Relaxed structures: amorphous Fe53Co21Zr19B7

A learned potential made each cell by melting and quenching, and DFT then relaxed it at 0 K.

A cell of the glass, with its volume free (7 B, 21 Co, 53 Fe and 19 Zr atoms), relaxed in r2SCAN:
100
Lattice="10.9599 0 0 0 10.9599 0 0 0 10.9599" pbc="T T T"
Zr 2.069 10.399 0.003
Co 5.36 2.547 0.141
B 9.844 2.157 0.207
Fe 2.364 3.581 0.315
Fe 10.247 0.042 0.423
Zr 6.038 5.155 0.493
Fe 2.221 7.716 0.522
Fe 10.937 8.48 0.459
Fe 8.134 3.397 0.556
Fe 0.863 1.78 0.901
Zr 9.233 6.327 1.044
Fe 6.396 9.705 1.092
Fe 3.578 1.758 1.503
Co 7.085 7.493 1.643
Zr 1.236 5.562 1.75
Co 6.317 1.194 1.796
Zr 4.504 7.637 1.855
Fe 10.328 3.627 1.969
B 2.196 0.436 2.241
Zr 8.879 9.371 2.288
Zr 8.972 1.51 2.431
Fe 3.883 4.555 2.384
Fe 4.341 10.531 2.426
Fe 2.219 9.251 2.478
Co 6.25 3.467 2.573
Fe 0.29 10.716 2.577
Fe 8.285 4.55 2.809
Fe 0.085 7.918 2.982
Fe 6.224 5.899 3.244
Zr 1.509 2.701 3.291
Fe 2.384 7.08 3.428
Fe 4.735 1.972 3.608
Fe 6.608 10.863 3.675
Fe 6.615 8.528 3.814
Fe 10.473 5.611 3.888
Fe 8.517 7.094 3.905
B 4.195 6.224 4
Fe 2.835 0.523 4.174
Co 2.534 4.913 4.406
B 4.803 0.086 4.618
Fe 9.673 3.482 4.587
Fe 4.974 4.335 4.617
Fe 10.628 1.232 4.662
Zr 3.948 8.784 4.654
Zr 7.376 2.289 4.89
B 10.125 7.823 4.984
Zr 1.027 9.701 4.983
Fe 7.847 5.11 5.159
Zr 8.927 10.233 5.182
Fe 1.053 6.894 5.34
Fe 3.246 2.832 5.438
Zr 5.903 6.818 5.873
Co 3.283 6.577 5.961
Fe 5.148 1.521 6.067
Co 1.473 1.272 6.185
Zr 0.785 3.897 6.268
Co 9.857 6.002 6.255
Fe 8.372 7.932 6.331
Zr 6.171 9.981 6.521
Fe 3.457 10.814 6.461
Co 9.749 1.99 6.738
Fe 10.772 8.535 6.971
Zr 5.816 3.831 7.095
Fe 8.498 3.848 7.098
Fe 3.354 4.668 7.131
Co 2.387 8.488 7.057
Co 10.635 10.87 7.062
Fe 7.451 1.31 7.554
Co 7.682 5.985 7.674
Fe 1.03 6.405 7.668
Co 4.596 8.244 7.705
Fe 3.06 2.23 7.755
B 6.89 7.954 7.976
Co 8.371 9.808 8.054
Co 1.68 10.533 8.074
B 9.303 0.681 8.346
Fe 10.319 4.729 8.407
Co 5.288 1.308 8.598
Co 3.177 6.528 8.645
Fe 5.545 6.085 8.737
Co 3.952 10.333 8.781
Zr 9.565 7.413 8.93
Fe 1.839 4.272 8.95
Zr 0.526 1.817 9.149
Fe 8.989 2.686 9.138
Fe 1.419 8.37 9.207
Fe 6.253 9.564 9.314
Fe 10.514 9.997 9.278
Co 6.76 3.251 9.369
Fe 4.281 3.863 9.403
Fe 8.195 5.052 9.695
Co 3.159 1.742 10.031
Fe 0.806 6.156 10.111
Fe 4.269 8.31 10.112
Fe 6.976 7.47 10.171
Zr 7.746 0.683 10.428
Fe 10.61 4.05 10.636
Fe 3.437 5.749 10.782
Co 8.575 9.094 10.76
Fe 4.869 0.148 10.868

A cell of the glass, with its volume free (7 B, 21 Co, 53 Fe and 19 Zr atoms), relaxed in r2SCAN:
100
Lattice="10.9818 0 0 0 10.9818 0 0 0 10.9818" pbc="T T T"
Fe 6.279 4.718 0.063
Co 4.564 6.977 0.092
Fe 3.302 9.091 0.255
Fe 4.354 0.43 0.856
Fe 10.707 0.514 0.911
Fe 4.676 2.957 0.882
Zr 1.793 6.762 0.879
Zr 7 7.436 0.893
Fe 6.844 10.189 0.939
Zr 10.513 4.161 1.043
Zr 1.955 2.062 1.103
Co 9.811 6.822 1.108
Co 9.148 9.33 1.069
Fe 0.715 9.238 1.159
Co 7.957 5.091 1.745
Fe 8.332 0.888 1.797
Fe 2.316 4.491 1.934
Co 2.423 10.582 1.894
Fe 6.901 3.027 2.13
Zr 4.579 5.821 2.482
Co 10.218 1.962 2.631
Zr 4.825 9.161 2.572
Fe 6.062 0.807 2.775
Fe 0.013 7.615 3.009
Fe 7.446 9.672 3.16
Zr 4.124 2.762 3.272
Fe 0.138 5.339 3.308
B 2.058 6.385 3.251
Fe 1.037 3.149 3.47
Zr 10.082 10.339 3.504
Fe 1.496 0.837 3.604
Zr 8.574 7.116 3.568
Fe 6.638 4.897 3.793
Zr 1.958 8.909 3.805
Zr 8.927 3.634 4.103
Fe 3.75 0.268 4.198
Co 2.578 4.735 4.301
Co 8.073 0.882 4.567
Fe 3.449 6.976 4.819
Fe 10.723 1.777 5.019
Fe 5.939 10.54 4.987
Fe 1.078 6.504 5.134
Zr 6.018 7.548 5.068
Fe 4.739 4.904 5.386
Zr 6.23 2.518 5.453
Fe 9.784 5.817 5.549
Co 3.806 9.26 5.565
Fe 8.032 9.434 5.565
Fe 0.562 4.056 5.722
Zr 2.772 2.439 5.892
Fe 1.527 10.802 5.864
Fe 7.377 5.333 6.042
B 8.298 7.19 6.019
Zr 10.438 8.476 5.965
B 8.711 1.998 6.225
Fe 9.781 0.148 6.418
Co 4.307 0.384 6.649
Co 2.586 5.356 6.611
Co 9.481 3.767 6.765
Fe 1.899 7.937 6.891
Co 4.135 7.336 7.056
Co 5.549 9.332 7.178
Fe 0.258 1.919 7.342
Zr 7.095 0.403 7.532
Fe 0.377 5.747 7.478
Fe 7.422 8.041 7.608
Co 8.964 6.118 7.925
Fe 4.881 2.187 8.037
Fe 3.108 9.647 8.006
Co 0.759 10.232 7.974
Co 2.461 1.03 8.101
Co 1.898 3.536 8.112
Fe 9.046 9.666 8.14
Zr 4.577 5.089 8.246
Co 8.988 1.862 8.421
Zr 7.319 3.785 8.45
Fe 10.776 7.919 8.496
B 10.186 0.347 8.556
Co 2.271 6.163 9.043
Fe 10.168 3.903 9.077
Fe 4.832 8.195 9.138
Fe 6.731 6.534 9.254
Fe 4.659 10.823 9.327
Fe 6.956 9.414 9.639
Fe 1.731 8.398 9.664
Fe 0.347 1.703 9.774
B 5.145 3.408 9.821
Fe 3.397 2.199 9.867
Fe 10.88 6.054 9.928
Co 8.838 7.829 9.882
Fe 10.689 9.901 10.043
Fe 8.751 0.192 10.254
Fe 1.521 4.193 10.255
Fe 2.034 10.907 10.278
Fe 8.576 5.402 10.396
Zr 6.453 1.519 10.548
B 10.755 7.985 10.73
Fe 3.7 4.78 10.804
Fe 8.721 2.728 10.959
B 5.293 9.263 10.963

A cell of the glass, with its volume free (7 B, 21 Co, 53 Fe and 19 Zr atoms), relaxed in r2SCAN:
100
Lattice="10.9879 0 0 0 10.9879 0 0 0 10.9879" pbc="T T T"
Co 10.718 10.535 0.128
Co 3.985 5.111 0.263
Fe 8.462 6.249 0.267
Fe 6.565 8.188 0.348
B 0.408 8.557 0.307
Co 4.375 8.972 0.489
Co 6.714 10.587 0.507
Co 0.139 1.835 0.595
Fe 1.034 4.121 0.592
Fe 2.243 9.954 0.607
Zr 2.308 6.937 0.805
Fe 10.691 6.645 0.93
B 5.006 6.793 0.979
Fe 2.344 1.414 1.207
B 7.342 1.565 1.208
Zr 9.301 3.71 1.193
Zr 6.219 4.041 1.152
Zr 9.011 8.833 1.379
Fe 9.275 0.762 1.728
Zr 4.955 1.022 2.097
Fe 7.062 6.387 2.2
Co 0.756 9.008 2.154
Zr 3.031 3.892 2.308
B 9.236 6.283 2.397
Fe 0.653 0.283 2.557
Fe 0.318 2.692 2.815
Fe 0.158 5.108 2.786
Co 3.051 10.259 2.815
Fe 4.365 6.095 2.88
Zr 5.456 8.579 2.911
Fe 7.49 10.763 2.948
Co 7.328 2.23 3.036
Co 2.718 7.927 3.239
Co 10.924 7.447 3.521
Fe 2.522 1.866 3.67
Co 5.763 3.998 3.724
Fe 9.433 1.498 3.95
Fe 9.918 10.078 3.865
Zr 8.378 4.471 4.003
Fe 2.039 5.86 4.023
Zr 8.338 7.847 4.22
Co 1.273 9.609 4.395
Fe 5.563 10.695 4.499
Fe 6.123 6.248 4.599
Fe 4.769 2.01 4.691
Fe 1.251 3.614 4.883
Fe 3.762 4.199 4.906
Fe 3.159 0.21 4.965
Fe 0.688 1.016 4.962
Fe 3.711 8.979 5.141
Fe 7.843 10.199 5.41
Fe 3.95 6.6 5.503
Zr 7.288 1.812 5.625
Co 10.12 2.943 5.605
Zr 10.614 5.938 5.584
Fe 1.672 7.674 5.601
Fe 6.188 4.225 6.027
Fe 6.033 8.552 5.984
Co 10.33 8.792 5.992
Co 7.955 6.417 6.214
Co 9.777 0.355 6.282
Fe 2.805 2.186 6.482
Fe 2.022 5.117 6.508
B 5.026 2.422 6.697
Fe 8.496 4.231 6.745
Zr 1.63 10.148 6.983
Zr 4.883 10.912 7.214
Fe 0.507 1.954 7.304
Fe 4.216 4.254 7.268
Fe 8.262 8.614 7.26
Fe 3.835 8.166 7.4
Fe 10.817 4.31 7.656
B 3.399 6.124 7.721
Zr 5.939 6.393 7.744
Fe 7.715 10.955 7.745
Co 9.14 2.134 7.759
Fe 9.442 6.311 8.064
Fe 6.593 2.195 8.219
Zr 1.157 7.147 8.258
Fe 10.122 10.224 8.373
Fe 4.173 2.14 8.65
Zr 2.332 4.275 9.176
Fe 5.806 9.095 9.153
Zr 8.113 4.296 9.328
Co 7.868 7.391 9.313
B 6.437 0.162 9.401
Fe 5.273 4.16 9.449
Fe 3.293 9.313 9.356
Fe 1.01 9.39 9.546
Zr 1.755 1.003 9.558
Fe 10.691 2.978 9.608
Fe 3.988 6.894 9.611
Co 8.157 9.677 9.738
Fe 10.017 8.004 9.893
Fe 10.681 5.372 9.968
Zr 8.67 1.183 10.13
Fe 4.461 0.171 10.288
Co 6.162 6.114 10.419
Fe 6.053 1.946 10.545
Co 3.869 2.677 10.942

A cell of the glass, with its volume free (7 B, 21 Co, 53 Fe and 19 Zr atoms), relaxed in r2SCAN:
100
Lattice="10.9985 0 0 0 10.9985 0 0 0 10.9985" pbc="T T T"
Fe 7.936 0.927 0.095
Zr 0.608 3.63 0.148
Fe 9.116 4.658 0.108
Fe 6.678 5.678 0.148
Fe 7.252 3.148 0.158
Zr 10.705 0.603 0.285
Zr 4.88 1.537 0.396
Co 3.205 3.615 0.616
Fe 1.742 9.871 0.634
Fe 0.871 7.479 0.916
Co 3.135 7.878 0.914
Fe 6.205 10.324 0.91
Fe 8.356 9.672 0.972
B 10.907 5.703 1.25
Fe 4.362 5.756 1.269
Zr 8.743 6.975 1.27
Fe 5.6 8.027 1.47
Fe 2.217 1.605 1.615
Fe 9.2 2.488 1.565
Fe 5.58 3.888 1.817
Co 10.599 9.219 1.78
Co 7.838 4.298 2.264
Co 10.117 4.504 2.622
Zr 1.916 4.837 2.551
Fe 9.341 0.147 2.683
Zr 6.792 1.539 2.731
Fe 0.165 2.317 2.846
Co 3.907 2.75 2.834
Fe 6.383 6.109 2.827
Fe 0.974 10.976 2.828
Zr 4.041 10.304 2.939
Fe 1.786 8.632 2.994
Fe 3.652 7.289 3.064
Fe 6.872 9.611 3.12
Fe 10.814 6.846 3.155
Co 8.863 8.471 3.298
Fe 8.592 5.906 4.055
Fe 8.947 2.572 4.155
Fe 5.618 7.863 4.205
B 2.124 10.266 4.43
Fe 6.991 4.054 4.502
Zr 2.23 1.92 4.636
Zr 4.343 5.195 4.558
Fe 1.704 6.448 4.551
Zr 10.825 9.298 4.715
Co 8.297 10.668 4.66
Fe 10.505 0.868 4.818
Co 5.009 2.731 4.827
B 6.703 6.09 5.032
Co 6.818 1.494 5.325
Fe 7.82 8.008 5.303
Zr 10.645 4.575 5.442
B 3.387 10.732 5.405
Fe 10.134 7.12 5.555
Zr 3.148 8.393 5.721
Zr 5.939 9.96 5.993
Fe 2.119 4.29 6.238
Fe 4.367 1.136 6.372
Fe 1.421 10.88 6.375
Co 5.772 7.099 6.483
Fe 8.369 3.279 6.551
Fe 8.515 0.752 6.681
Fe 10.624 2.151 6.74
Co 1.232 6.88 6.695
Fe 6.047 4.6 6.764
Fe 8.145 5.796 6.85
Co 9.041 9.422 6.873
Co 4.058 3.336 7.025
Co 0.417 8.976 7.331
Fe 6.323 2.205 7.498
Fe 2.139 1.738 7.61
B 0.84 3.51 7.641
Co 3.515 10.261 7.645
Zr 3.65 5.96 7.739
Fe 10.192 6.859 7.92
Co 7.59 8.066 7.905
Fe 10.381 0.094 8.023
Co 4.972 8.446 8.237
Fe 9.897 4.29 8.535
Fe 1.071 5.345 8.466
Fe 6.24 6.277 8.675
Co 4.435 1.317 8.781
Fe 8.626 1.876 8.784
Fe 7.529 4.114 8.867
Zr 6.913 10.656 8.947
Fe 2.526 3.58 8.997
Fe 0.132 2.132 9.074
Fe 1.558 10.714 9.124
Zr 1.88 8.014 9.247
Fe 8.46 6.36 9.502
B 6.548 2.032 9.567
Zr 5.017 4.062 9.734
Zr 9.795 8.884 9.798
Co 2.374 1.535 10.233
Fe 10.777 6.246 10.222
Co 4.614 7.026 10.222
Fe 6.817 8.193 10.315
Zr 4.172 9.803 10.369
B 9.411 2.673 10.454
Fe 2.526 5.67 10.544
